Relaxed structures from a DFT study of ZnMe2 adsorbed on bare CoSi2(111), ending in a Si-Co-Si trilayer

They can include metastable forms and reference structures, such as a clean host or a free molecule. Learned potentials proposed many of the starting structures, and made any amorphous part.

A slab (C2Co27H6Si54Zn), relaxed in r2SCAN+rVV10 with the first 27 atoms held:
90
Lattice="11.2586 0 0 -5.6293 9.7502 0 0 0 29" pbc="T T F"
Si 0 0 5
Si 3.753 0 5
Si 7.506 0 5
Si -1.876 3.25 5
Si 1.876 3.25 5
Si 5.629 3.25 5
Si -3.753 6.5 5
Si 0 6.5 5
Si 3.753 6.5 5
Co 0 2.167 5.766
Co 3.753 2.167 5.766
Co 7.506 2.167 5.766
Co -1.876 5.417 5.766
Co 1.876 5.417 5.766
Co 5.629 5.417 5.766
Co -3.753 8.667 5.766
Co 0 8.667 5.766
Co 3.753 8.667 5.766
Si 1.876 1.083 6.532
Si 5.629 1.083 6.532
Si 9.382 1.083 6.532
Si 0 4.333 6.532
Si 3.753 4.333 6.532
Si 7.506 4.333 6.532
Si -1.876 7.583 6.532
Si 1.876 7.583 6.532
Si 5.629 7.583 6.532
Si -0.001 2.171 8.041
Si 3.761 2.171 8.041
Si 7.509 2.176 8.033
Si -1.874 5.408 8.039
Si 1.881 5.407 8.039
Si 5.634 5.407 8.039
Si -3.75 8.654 8.044
Si 0.008 8.662 8.045
Si 3.753 8.662 8.045
Co 1.88 1.082 8.847
Co 5.642 1.09 8.834
Co 9.377 1.09 8.832
Co 7.51 4.329 8.831
Co 1.881 7.572 8.842
Co 0.004 4.329 8.851
Co 3.758 4.328 8.851
Co -1.871 7.575 8.857
Co 5.632 7.575 8.857
Si 3.763 0.001 9.562
Si 11.255 0.001 9.56
Si 1.881 3.248 9.633
Si -1.874 3.251 9.638
Si 5.637 3.251 9.64
Si -3.748 6.492 9.635
Si 0.007 6.492 9.639
Si 3.755 6.492 9.641
Si 1.881 9.742 9.616
Si 5.662 1.093 11.121
Si 9.367 1.093 11.12
Si 0.011 4.319 11.141
Si 3.759 4.319 11.14
Si 7.514 4.311 11.104
Si 1.885 7.567 11.131
Si 1.886 1.063 11.161
Si -1.887 7.554 11.17
Si 5.657 7.553 11.171
Co -1.844 9.745 11.821
Co 5.612 9.744 11.819
Co 1.884 3.23 11.935
Co 5.654 3.249 11.948
Co 9.372 3.248 11.946
Co 0.01 6.487 11.94
Co 3.757 6.487 11.943
Co 7.513 6.452 11.946
Co 1.884 9.744 11.911
Si -0.012 2.159 12.535
Si 3.775 2.158 12.537
Si 0.02 8.66 12.53
Si 3.742 8.661 12.531
Si 7.511 2.144 12.596
Si -1.842 5.405 12.584
Si 1.88 5.406 12.588
Si 5.606 5.404 12.586
Si -3.747 8.664 12.618
Zn 7.513 5.735 14.287
C -3.75 8.916 14.5
H 1.879 0.233 14.733
H -4.643 8.462 14.939
H -2.859 8.462 14.942
C 7.509 5.392 16.19
H 7.405 4.321 16.375
H -2.817 5.734 16.642
H 6.675 5.909 16.669

A slab (C2Co27H6Si54Zn), relaxed in r2SCAN+rVV10 with the first 27 atoms held:
90
Lattice="11.2586 0 0 -5.6293 9.7502 0 0 0 29" pbc="T T F"
Si 0 0 5
Si 3.753 0 5
Si 7.506 0 5
Si -1.876 3.25 5
Si 1.876 3.25 5
Si 5.629 3.25 5
Si -3.753 6.5 5
Si 0 6.5 5
Si 3.753 6.5 5
Co 0 2.167 5.766
Co 3.753 2.167 5.766
Co 7.506 2.167 5.766
Co -1.876 5.417 5.766
Co 1.876 5.417 5.766
Co 5.629 5.417 5.766
Co -3.753 8.667 5.766
Co 0 8.667 5.766
Co 3.753 8.667 5.766
Si 1.876 1.083 6.532
Si 5.629 1.083 6.532
Si 9.382 1.083 6.532
Si 0 4.333 6.532
Si 3.753 4.333 6.532
Si 7.506 4.333 6.532
Si -1.876 7.583 6.532
Si 1.876 7.583 6.532
Si 5.629 7.583 6.532
Si -0.004 2.169 8.044
Si 3.764 2.165 8.041
Si 7.505 2.168 8.039
Si -1.878 5.416 8.039
Si 1.882 5.418 8.045
Si 5.642 5.409 8.033
Si -3.746 8.657 8.041
Si -0.001 8.667 8.039
Si 3.754 8.661 8.045
Co 1.882 1.08 8.849
Co 3.771 4.333 8.834
Co 7.509 4.332 8.831
Co 1.875 7.584 8.841
Co 5.639 7.568 8.834
Co 5.633 1.082 8.851
Co 9.381 1.081 8.855
Co 0.001 4.335 8.855
Co -1.873 7.581 8.851
Si -1.875 3.249 9.632
Si 5.64 3.247 9.64
Si 1.886 3.252 9.563
Si -3.745 6.492 9.639
Si 0.002 6.502 9.639
Si 3.754 6.499 9.617
Si -1.87 9.746 9.632
Si 1.876 9.747 9.639
Si 5.632 9.74 9.563
Si 5.631 1.08 11.141
Si 3.788 4.34 11.122
Si 7.501 4.336 11.103
Si 5.641 7.549 11.122
Si -1.873 7.583 11.141
Si 1.878 7.582 11.13
Si 1.874 1.084 11.162
Si 9.383 1.105 11.169
Si -0.019 4.322 11.169
Co 1.897 3.267 11.823
Co 5.624 9.723 11.823
Co 3.749 0.002 11.933
Co 5.65 3.259 11.948
Co 9.355 3.265 11.943
Co 0.003 6.501 11.939
Co 3.76 6.496 11.913
Co 7.508 6.478 11.948
Co 1.877 9.746 11.939
Si 3.764 2.179 12.536
Si 1.888 5.428 12.532
Si -3.758 8.651 12.536
Si 3.749 8.651 12.532
Si 7.492 2.141 12.583
Si 0.008 2.162 12.62
Si -1.861 5.441 12.583
Si 5.619 5.422 12.597
Si 0.001 8.666 12.585
Zn 8.738 3.622 14.285
C 0.227 2.037 14.502
H 1.152 1.504 14.735
H -0.611 1.49 14.945
H 0.279 3.036 14.943
C 8.451 3.791 16.19
H 7.548 4.372 16.381
H 8.335 2.807 16.647
H -1.963 4.299 16.659

A slab (C2Co27H6Si54Zn), relaxed in r2SCAN+rVV10 with the first 27 atoms held:
90
Lattice="11.2586 0 0 -5.6293 9.7502 0 0 0 29" pbc="T T F"
Si 0 0 5
Si 3.753 0 5
Si 7.506 0 5
Si -1.876 3.25 5
Si 1.876 3.25 5
Si 5.629 3.25 5
Si -3.753 6.5 5
Si 0 6.5 5
Si 3.753 6.5 5
Co 0 2.167 5.766
Co 3.753 2.167 5.766
Co 7.506 2.167 5.766
Co -1.876 5.417 5.766
Co 1.876 5.417 5.766
Co 5.629 5.417 5.766
Co -3.753 8.667 5.766
Co 0 8.667 5.766
Co 3.753 8.667 5.766
Si 1.876 1.083 6.532
Si 5.629 1.083 6.532
Si 9.382 1.083 6.532
Si 0 4.333 6.532
Si 3.753 4.333 6.532
Si 7.506 4.333 6.532
Si -1.876 7.583 6.532
Si 1.876 7.583 6.532
Si 5.629 7.583 6.532
Si 0.004 2.168 8.045
Si 3.763 2.167 8.039
Si 7.5 2.159 8.033
Si -1.869 5.412 8.045
Si 1.887 5.417 8.039
Si 5.63 5.407 8.041
Si -3.741 8.669 8.044
Si 0.009 8.668 8.04
Si 3.748 8.665 8.04
Co 5.635 1.081 8.831
Co 9.373 1.084 8.832
Co 0.012 4.335 8.842
Co 7.506 4.318 8.834
Co 5.633 7.58 8.847
Co 1.885 1.085 8.857
Co 3.76 4.331 8.851
Co -1.867 7.582 8.857
Co 1.883 7.582 8.851
Si 3.762 -0.001 9.635
Si 11.256 0.002 9.56
Si -1.867 3.25 9.616
Si 5.632 3.243 9.64
Si 1.884 3.252 9.641
Si 0.01 6.497 9.639
Si 3.756 6.497 9.633
Si 7.51 6.49 9.562
Si 1.877 9.747 9.638
Si 5.653 1.087 11.104
Si 9.366 1.091 11.12
Si 0.019 4.333 11.131
Si 3.768 4.334 11.141
Si 7.513 4.3 11.121
Si 1.894 7.58 11.141
Si 1.917 1.073 11.171
Si -1.857 7.607 11.171
Si 5.651 7.585 11.161
Co -0.004 0.018 11.819
Co -3.732 6.474 11.822
Co 3.798 0.017 11.945
Co 7.502 0.009 11.946
Co -1.867 3.246 11.911
Co 5.643 3.229 11.949
Co 1.89 3.252 11.942
Co 0.016 6.497 11.94
Co 3.774 6.503 11.935
Si 0 2.178 12.531
Si -1.861 5.402 12.53
Si 5.647 5.401 12.537
Si 3.754 8.68 12.535
Si 3.751 2.193 12.586
Si 7.528 2.173 12.596
Si 1.887 5.418 12.588
Si 0.027 8.642 12.583
Si -3.748 8.663 12.618
Zn 4.428 0.379 14.285
C -3.963 8.541 14.5
H 6.368 8.014 14.736
H -3.127 7.991 14.94
H -4.009 9.541 14.939
C 4.737 0.553 16.185
H 5.701 1.031 16.363
H 3.956 1.163 16.643
H -0.886 9.323 16.665

A slab (C2Co27H6Si54Zn), relaxed in r2SCAN+rVV10 with the first 27 atoms held:
90
Lattice="11.2586 0 0 -5.6293 9.7502 0 0 0 29" pbc="T T F"
Si 0 0 5
Si 3.753 0 5
Si 7.506 0 5
Si -1.876 3.25 5
Si 1.876 3.25 5
Si 5.629 3.25 5
Si -3.753 6.5 5
Si 0 6.5 5
Si 3.753 6.5 5
Co 0 2.167 5.766
Co 3.753 2.167 5.766
Co 7.506 2.167 5.766
Co -1.876 5.417 5.766
Co 1.876 5.417 5.766
Co 5.629 5.417 5.766
Co -3.753 8.667 5.766
Co 0 8.667 5.766
Co 3.753 8.667 5.766
Si 1.876 1.083 6.532
Si 5.629 1.083 6.532
Si 9.382 1.083 6.532
Si 0 4.333 6.532
Si 3.753 4.333 6.532
Si 7.506 4.333 6.532
Si -1.876 7.583 6.532
Si 1.876 7.583 6.532
Si 5.629 7.583 6.532
Si 0.008 2.163 8.04
Si 3.755 2.161 8.042
Si 7.513 2.164 8.044
Si -1.869 5.414 8.04
Si 1.879 5.41 8.043
Si 5.636 5.414 8.044
Si -3.746 8.665 8.04
Si 0.002 8.662 8.043
Si 3.76 8.664 8.042
Co 1.881 1.079 8.845
Co 5.633 1.08 8.844
Co 9.391 1.081 8.843
Co 0.004 4.328 8.844
Co 3.757 4.328 8.844
Co 7.514 4.332 8.844
Co -1.873 7.58 8.844
Co 1.88 7.579 8.841
Co 5.637 7.582 8.844
Si -1.871 3.247 9.638
Si 1.88 3.245 9.638
Si 5.636 3.248 9.626
Si -3.747 6.498 9.639
Si 0.003 6.495 9.634
Si 3.759 6.497 9.622
Si -5.622 9.748 9.639
Si -1.874 9.745 9.639
Si 1.882 9.748 9.621
Si 1.887 1.076 11.139
Si 5.636 1.076 11.142
Si 9.399 1.077 11.138
Si 0.009 4.324 11.138
Si 3.762 4.323 11.142
Si 7.521 4.33 11.137
Si -1.868 7.577 11.138
Si 1.885 7.575 11.136
Si 5.644 7.582 11.138
Co -1.866 3.244 11.937
Co 1.886 3.244 11.934
Co 5.64 3.244 11.923
Co -3.743 6.495 11.937
Co 0.007 6.493 11.928
Co 3.763 6.494 11.912
Co -5.618 9.745 11.937
Co -1.867 9.745 11.935
Co 1.886 9.745 11.91
Si 0.007 2.163 12.598
Si 3.757 2.161 12.593
Si 7.515 2.164 12.568
Si -1.871 5.412 12.596
Si 1.879 5.414 12.578
Si 5.639 5.414 12.569
Si -3.746 8.663 12.598
Si 0.006 8.658 12.578
Si 3.758 8.662 12.579
H 6.011 0.66 15.045
H 3.56 4.779 15.035
H 7.416 1.544 15.644
Zn 5.374 3.071 15.565
H 4.998 5.593 15.657
C 6.337 1.415 15.764
C 4.371 4.704 15.764
H 6.163 1.017 16.768
H 3.927 4.731 16.764

A slab (C2Co27H6Si54Zn), relaxed in r2SCAN+rVV10 with the first 27 atoms held:
90
Lattice="11.2586 0 0 -5.6293 9.7502 0 0 0 29" pbc="T T F"
Si 0 0 5
Si 3.753 0 5
Si 7.506 0 5
Si -1.876 3.25 5
Si 1.876 3.25 5
Si 5.629 3.25 5
Si -3.753 6.5 5
Si 0 6.5 5
Si 3.753 6.5 5
Co 0 2.167 5.766
Co 3.753 2.167 5.766
Co 7.506 2.167 5.766
Co -1.876 5.417 5.766
Co 1.876 5.417 5.766
Co 5.629 5.417 5.766
Co -3.753 8.667 5.766
Co 0 8.667 5.766
Co 3.753 8.667 5.766
Si 1.876 1.083 6.532
Si 5.629 1.083 6.532
Si 9.382 1.083 6.532
Si 0 4.333 6.532
Si 3.753 4.333 6.532
Si 7.506 4.333 6.532
Si -1.876 7.583 6.532
Si 1.876 7.583 6.532
Si 5.629 7.583 6.532
Si -0.002 2.166 8.039
Si 3.759 2.168 8.045
Si 7.518 2.159 8.033
Si -1.869 5.407 8.041
Si 1.876 5.417 8.039
Si 5.631 5.411 8.045
Si -3.757 8.669 8.044
Si 0.012 8.665 8.041
Si 3.752 8.668 8.039
Co 5.647 1.083 8.834
Co 9.385 1.082 8.831
Co 3.751 4.334 8.841
Co 7.515 4.318 8.834
Co -1.871 7.58 8.849
Co 1.877 1.085 8.855
Co 0.003 4.331 8.851
Co 1.88 7.582 8.851
Co 5.628 7.582 8.855
Si 0.001 -0.001 9.632
Si 3.763 0.002 9.563
Si -1.869 3.243 9.639
Si 5.63 3.249 9.617
Si 1.879 3.252 9.639
Si 0.006 6.496 9.632
Si 3.752 6.497 9.639
Si 7.509 6.49 9.563
Si 1.887 9.747 9.64
Si 5.665 1.091 11.122
Si 9.378 1.086 11.103
Si 0.004 4.333 11.141
Si 3.755 4.332 11.13
Si 7.517 4.3 11.122
Si 1.879 7.58 11.141
Si 1.858 1.072 11.168
Si -1.879 7.585 11.163
Si 5.63 7.606 11.169
Co 3.774 0.018 11.823
Co 7.501 6.473 11.823
Co 7.526 0.009 11.949
Co 11.231 0.016 11.942
Co 5.636 3.246 11.914
Co 9.385 3.228 11.948
Co 1.88 3.251 11.939
Co -0.004 6.503 11.933
Co 3.754 6.496 11.939
Si 3.764 2.178 12.532
Si -1.882 5.401 12.536
Si 5.625 5.402 12.532
Si 0.011 8.679 12.536
Si 0.016 2.192 12.582
Si 7.495 2.173 12.597
Si 1.877 5.416 12.585
Si 3.739 8.641 12.583
Si -3.745 8.663 12.62
Zn 10.607 0.377 14.284
C -3.529 8.539 14.502
H -2.604 8.007 14.737
H -4.367 7.993 14.943
H -3.478 9.539 14.942
C 10.317 0.557 16.186
H 9.372 1.07 16.372
H -0.137 1.139 16.641
H 4.65 9.326 16.664

A slab (C2Co27H6Si54Zn), relaxed in r2SCAN+rVV10 with the first 27 atoms held:
90
Lattice="11.2586 0 0 -5.6293 9.7502 0 0 0 29" pbc="T T F"
Si 0 0 5
Si 3.753 0 5
Si 7.506 0 5
Si -1.876 3.25 5
Si 1.876 3.25 5
Si 5.629 3.25 5
Si -3.753 6.5 5
Si 0 6.5 5
Si 3.753 6.5 5
Co 0 2.167 5.766
Co 3.753 2.167 5.766
Co 7.506 2.167 5.766
Co -1.876 5.417 5.766
Co 1.876 5.417 5.766
Co 5.629 5.417 5.766
Co -3.753 8.667 5.766
Co 0 8.667 5.766
Co 3.753 8.667 5.766
Si 1.876 1.083 6.532
Si 5.629 1.083 6.532
Si 9.382 1.083 6.532
Si 0 4.333 6.532
Si 3.753 4.333 6.532
Si 7.506 4.333 6.532
Si -1.876 7.583 6.532
Si 1.876 7.583 6.532
Si 5.629 7.583 6.532
Si 0.005 2.163 8.04
Si 3.757 2.163 8.044
Si 7.513 2.165 8.041
Si -1.872 5.414 8.04
Si 1.881 5.413 8.044
Si 5.637 5.416 8.043
Si -3.748 8.664 8.039
Si 0.004 8.663 8.044
Si 3.761 8.665 8.043
Co 1.88 1.079 8.842
Co 5.635 1.081 8.842
Co 9.389 1.081 8.845
Co 0.003 4.329 8.843
Co 3.759 4.331 8.844
Co 7.513 4.331 8.845
Co -1.874 7.58 8.842
Co 1.883 7.58 8.844
Co 5.637 7.582 8.844
Si -1.872 3.247 9.639
Si 1.881 3.246 9.626
Si 5.636 3.248 9.63
Si -3.748 6.497 9.639
Si 0.004 6.497 9.625
Si 3.761 6.499 9.631
Si -5.624 9.747 9.639
Si -1.872 9.747 9.632
Si 1.883 9.748 9.63
Si 1.885 1.075 11.136
Si 5.642 1.079 11.136
Si 9.396 1.079 11.14
Si 0.009 4.326 11.139
Si 3.764 4.33 11.143
Si 7.519 4.329 11.14
Si -1.869 7.577 11.136
Si 1.89 7.576 11.144
Si 5.643 7.58 11.137
Co -1.866 3.245 11.937
Co 1.886 3.244 11.917
Co 5.639 3.246 11.923
Co -3.742 6.497 11.936
Co 0.009 6.495 11.915
Co 3.767 6.498 11.925
Co -5.618 9.745 11.937
Co -1.868 9.745 11.927
Co 1.887 9.745 11.924
Si 0.008 2.164 12.589
Si 3.761 2.16 12.571
Si 7.511 2.163 12.586
Si -1.869 5.415 12.588
Si 1.886 5.415 12.59
Si 5.638 5.415 12.585
Si -3.745 8.664 12.594
Si 0.005 8.667 12.571
Si 3.762 8.665 12.586
H 4.037 3.879 15.039
H 1.629 8.019 15.041
H 2.533 3.087 15.529
Zn 2.23 5.597 15.535
H 0.195 7.099 15.518
C 3.191 3.937 15.728
C 1.257 7.252 15.725
H 3.576 3.844 16.747
H 1.359 7.629 16.746

A slab (C2Co27H6Si54Zn), relaxed in r2SCAN+rVV10 with the first 27 atoms held:
90
Lattice="11.2586 0 0 -5.6293 9.7502 0 0 0 29" pbc="T T F"
Si 0 0 5
Si 3.753 0 5
Si 7.506 0 5
Si -1.876 3.25 5
Si 1.876 3.25 5
Si 5.629 3.25 5
Si -3.753 6.5 5
Si 0 6.5 5
Si 3.753 6.5 5
Co 0 2.167 5.766
Co 3.753 2.167 5.766
Co 7.506 2.167 5.766
Co -1.876 5.417 5.766
Co 1.876 5.417 5.766
Co 5.629 5.417 5.766
Co -3.753 8.667 5.766
Co 0 8.667 5.766
Co 3.753 8.667 5.766
Si 1.876 1.083 6.532
Si 5.629 1.083 6.532
Si 9.382 1.083 6.532
Si 0 4.333 6.532
Si 3.753 4.333 6.532
Si 7.506 4.333 6.532
Si -1.876 7.583 6.532
Si 1.876 7.583 6.532
Si 5.629 7.583 6.532
Si 0.008 2.164 8.04
Si 3.754 2.161 8.042
Si 7.512 2.165 8.045
Si -1.87 5.416 8.04
Si 1.879 5.411 8.043
Si 5.636 5.416 8.043
Si -3.746 8.665 8.039
Si 0.002 8.662 8.042
Si 3.76 8.664 8.042
Co 1.881 1.079 8.845
Co 5.632 1.08 8.844
Co 9.39 1.081 8.843
Co 0.004 4.329 8.843
Co 3.757 4.329 8.844
Co 7.513 4.333 8.843
Co -1.873 7.581 8.845
Co 1.88 7.579 8.841
Co 5.637 7.583 8.844
Si -1.871 3.248 9.636
Si 1.879 3.245 9.636
Si 5.636 3.248 9.625
Si -3.748 6.499 9.64
Si 0.003 6.496 9.635
Si 3.759 6.498 9.623
Si -5.623 9.748 9.639
Si -1.874 9.746 9.641
Si 1.882 9.748 9.62
Si 1.886 1.076 11.139
Si 5.635 1.076 11.141
Si 9.399 1.077 11.137
Si 0.008 4.326 11.137
Si 3.761 4.325 11.142
Si 7.519 4.332 11.136
Si -1.868 7.578 11.139
Si 1.884 7.576 11.136
Si 5.643 7.582 11.138
Co -1.867 3.245 11.934
Co 1.884 3.245 11.931
Co 5.639 3.245 11.921
Co -3.743 6.496 11.939
Co 0.006 6.494 11.93
Co 3.762 6.495 11.913
Co -5.618 9.746 11.937
Co -1.868 9.745 11.939
Co 1.885 9.745 11.91
Si 0.006 2.164 12.596
Si 3.756 2.163 12.591
Si 7.514 2.165 12.562
Si -1.871 5.412 12.596
Si 1.879 5.415 12.578
Si 5.638 5.414 12.573
Si -3.747 8.664 12.6
Si 0.006 8.66 12.582
Si 3.757 8.664 12.579
H 3.445 4.61 14.993
H 6.318 0.765 15.135
H 7.641 1.84 15.595
Zn 5.432 3.12 15.56
C 4.24 4.623 15.743
H 4.765 5.578 15.655
C 6.591 1.598 15.787
H 3.77 4.591 16.73
H 6.52 1.249 16.822

A slab (C2Co27H6Si54Zn), relaxed in r2SCAN+rVV10 with the first 27 atoms held:
90
Lattice="11.2586 0 0 -5.6293 9.7502 0 0 0 29" pbc="T T F"
Si 0 0 5
Si 3.753 0 5
Si 7.506 0 5
Si -1.876 3.25 5
Si 1.876 3.25 5
Si 5.629 3.25 5
Si -3.753 6.5 5
Si 0 6.5 5
Si 3.753 6.5 5
Co 0 2.167 5.766
Co 3.753 2.167 5.766
Co 7.506 2.167 5.766
Co -1.876 5.417 5.766
Co 1.876 5.417 5.766
Co 5.629 5.417 5.766
Co -3.753 8.667 5.766
Co 0 8.667 5.766
Co 3.753 8.667 5.766
Si 1.876 1.083 6.532
Si 5.629 1.083 6.532
Si 9.382 1.083 6.532
Si 0 4.333 6.532
Si 3.753 4.333 6.532
Si 7.506 4.333 6.532
Si -1.876 7.583 6.532
Si 1.876 7.583 6.532
Si 5.629 7.583 6.532
Si 0.001 2.166 8.026
Si 3.748 2.176 8.044
Si 7.521 2.173 8.042
Si -1.874 5.4 8.042
Si 1.886 5.405 8.04
Si 5.632 5.415 8.035
Si -3.764 8.665 8.044
Si 0.007 8.663 8.045
Si 3.767 8.664 8.04
Co 1.863 1.091 8.834
Co 9.402 1.085 8.83
Co 0.008 4.315 8.83
Co 5.635 1.089 8.851
Co 3.762 4.333 8.853
Co 7.505 4.333 8.853
Co -1.879 7.575 8.852
Co 1.887 7.577 8.852
Co 5.633 7.575 8.853
Si 3.745 0.004 9.543
Si 7.522 0.002 9.569
Si -1.872 3.247 9.627
Si 1.885 3.251 9.639
Si 0.006 6.484 9.569
Si 5.633 9.742 9.639
Si 5.634 3.255 9.652
Si 3.763 6.494 9.656
Si 7.503 6.493 9.652
Si 1.858 1.094 11.12
Si 9.417 1.096 11.114
Si 0.006 4.296 11.114
Si 3.765 4.337 11.14
Si 7.52 4.325 11.142
Si 5.632 7.57 11.14
Si 5.651 1.079 11.17
Si -1.862 7.565 11.17
Si 1.893 7.573 11.165
Co 3.743 0.005 11.796
Co 7.546 0.005 11.83
Co 0.016 6.462 11.83
Co -1.861 3.24 11.928
Co 1.882 3.247 11.946
Co -5.624 9.746 11.946
Co 5.637 3.249 11.963
Co -3.749 6.493 11.963
Co 3.765 6.492 11.993
Si 3.75 2.156 12.529
Si -3.745 8.674 12.529
Si 0.005 2.163 12.609
Si 7.527 2.158 12.558
Si -1.859 5.402 12.558
Si 1.866 5.4 12.566
Si 5.645 5.407 12.615
Si 0.006 8.662 12.584
Si 3.762 8.684 12.564
Zn 3.757 6.507 14.355
C -0.022 8.677 14.475
H -0.914 8.16 14.835
H -0.03 9.707 14.836
H 0.865 8.171 14.862
C 3.713 6.545 16.283
H 2.795 7.011 16.646
H 3.763 5.531 16.685
H 4.561 7.112 16.672

A slab (C2Co27H6Si54Zn), relaxed in r2SCAN+rVV10 with the first 27 atoms held:
90
Lattice="11.2586 0 0 -5.6293 9.7502 0 0 0 29" pbc="T T F"
Si 0 0 5
Si 3.753 0 5
Si 7.506 0 5
Si -1.876 3.25 5
Si 1.876 3.25 5
Si 5.629 3.25 5
Si -3.753 6.5 5
Si 0 6.5 5
Si 3.753 6.5 5
Co 0 2.167 5.766
Co 3.753 2.167 5.766
Co 7.506 2.167 5.766
Co -1.876 5.417 5.766
Co 1.876 5.417 5.766
Co 5.629 5.417 5.766
Co -3.753 8.667 5.766
Co 0 8.667 5.766
Co 3.753 8.667 5.766
Si 1.876 1.083 6.532
Si 5.629 1.083 6.532
Si 9.382 1.083 6.532
Si 0 4.333 6.532
Si 3.753 4.333 6.532
Si 7.506 4.333 6.532
Si -1.876 7.583 6.532
Si 1.876 7.583 6.532
Si 5.629 7.583 6.532
Si 0.003 2.156 8.043
Si 3.758 2.153 8.042
Si 7.503 2.168 8.042
Si -1.881 5.417 8.04
Si 1.876 5.417 8.041
Si 5.643 5.418 8.042
Si -3.752 8.666 8.026
Si -0.003 8.67 8.04
Si 3.763 8.669 8.043
Co 1.884 1.063 8.841
Co 9.381 1.084 8.838
Co 3.761 4.328 8.849
Co -1.887 7.589 8.811
Co 5.65 7.587 8.841
Co 5.631 1.078 8.859
Co -0.001 4.33 8.856
Co 7.511 4.334 8.859
Co 1.879 7.586 8.856
Si 7.512 0.004 9.647
Si 11.255 0.001 9.632
Si 1.88 3.237 9.557
Si 5.638 3.245 9.636
Si 9.381 3.242 9.647
Si -0.004 6.502 9.595
Si 3.765 6.502 9.556
Si 3.758 0 9.65
Si -3.75 6.495 9.65
Si -1.896 7.595 11.044
Si 1.892 1.042 11.13
Si 9.383 1.083 11.124
Si 5.673 7.59 11.13
Si 5.624 1.069 11.154
Si 3.756 4.331 11.166
Si 7.515 4.345 11.154
Si 0.001 4.355 11.172
Si 1.858 7.571 11.172
Co 1.876 3.22 11.813
Co 3.779 6.515 11.812
Co 11.251 0.004 11.934
Co 5.631 3.249 11.934
Co -0.071 6.541 11.876
Co 7.519 0.004 11.953
Co 9.385 3.235 11.953
Co -3.708 6.531 11.983
Co -1.881 9.695 11.984
Si 3.745 2.148 12.534
Si 0.004 2.16 12.539
Si 5.642 5.432 12.534
Si 3.76 8.666 12.539
Si 7.505 2.166 12.586
Si -1.874 5.361 12.598
Si 1.868 5.421 12.583
Si -3.818 8.704 12.64
Si 0.049 8.692 12.598
Zn -1.904 7.597 13.891
C 1.887 5.415 14.474
H 0.99 4.913 14.845
H 2.772 4.891 14.838
H 1.898 6.443 14.84
C -1.729 7.499 15.843
H -0.716 7.201 16.117
H -2.438 6.769 16.233
H -1.944 8.479 16.269

A slab (C2Co27H6Si54Zn), relaxed in rev-vdW-DF2 with the first 27 atoms held:
90
Lattice="11.3464 0 0 -5.6732 9.8263 0 0 0 29.2262" pbc="T T F"
Si 0 0 5.039
Si 3.782 0 5.039
Si 7.564 0 5.039
Si -1.891 3.275 5.039
Si 1.891 3.275 5.039
Si 5.673 3.275 5.039
Si -3.782 6.551 5.039
Si 0 6.551 5.039
Si 3.782 6.551 5.039
Co 0 2.184 5.811
Co 3.782 2.184 5.811
Co 7.565 2.184 5.811
Co -1.891 5.459 5.811
Co 1.891 5.459 5.811
Co 5.673 5.459 5.811
Co -3.782 8.735 5.811
Co 0 8.735 5.811
Co 3.782 8.735 5.811
Si 1.891 1.091 6.583
Si 5.673 1.091 6.583
Si 9.455 1.091 6.583
Si 0 4.367 6.583
Si 3.782 4.367 6.583
Si 7.564 4.367 6.583
Si -1.891 7.642 6.583
Si 1.891 7.642 6.583
Si 5.673 7.642 6.583
Si 0.004 2.18 8.102
Si 3.786 2.18 8.104
Si 7.571 2.182 8.102
Si -1.887 5.457 8.102
Si 1.894 5.456 8.104
Si 5.681 5.458 8.104
Si -3.778 8.732 8.101
Si 0.003 8.732 8.104
Si 3.79 8.734 8.104
Co 1.895 1.088 8.915
Co 5.679 1.09 8.915
Co 9.461 1.091 8.918
Co 0.002 4.363 8.915
Co 3.788 4.365 8.916
Co 7.571 4.365 8.918
Co -1.888 7.64 8.915
Co 1.897 7.641 8.916
Co 5.681 7.642 8.916
Si -1.887 3.273 9.73
Si 1.896 3.272 9.718
Si 5.679 3.274 9.722
Si -3.777 6.549 9.729
Si 0.004 6.549 9.717
Si 3.79 6.55 9.721
Si -5.668 9.824 9.729
Si -1.886 9.824 9.723
Si 1.897 9.825 9.722
Si 1.9 1.085 11.229
Si 5.685 1.088 11.23
Si 9.468 1.088 11.234
Si 0.008 4.362 11.232
Si 3.793 4.365 11.234
Si 7.577 4.364 11.234
Si -1.883 7.638 11.229
Si 1.904 7.638 11.234
Si 5.686 7.64 11.231
Co -1.882 3.272 12.045
Co 1.9 3.271 12.026
Co 5.683 3.273 12.034
Co -3.772 6.549 12.043
Co 0.008 6.548 12.025
Co 3.795 6.549 12.032
Co -5.662 9.823 12.043
Co -1.883 9.822 12.036
Co 1.901 9.822 12.034
Si 0.008 2.183 12.729
Si 3.789 2.179 12.717
Si 7.568 2.181 12.728
Si -1.883 5.458 12.729
Si 1.899 5.458 12.725
Si 5.681 5.458 12.726
Si -3.775 8.733 12.733
Si 0.005 8.735 12.716
Si 3.79 8.733 12.726
H 4.06 3.962 15.226
H 1.665 8.081 15.232
H 2.561 3.143 15.736
H 0.211 7.179 15.735
Zn 2.255 5.667 15.82
C 3.228 3.993 15.946
C 1.278 7.34 15.948
H 3.644 3.868 16.958
H 1.372 7.759 16.962
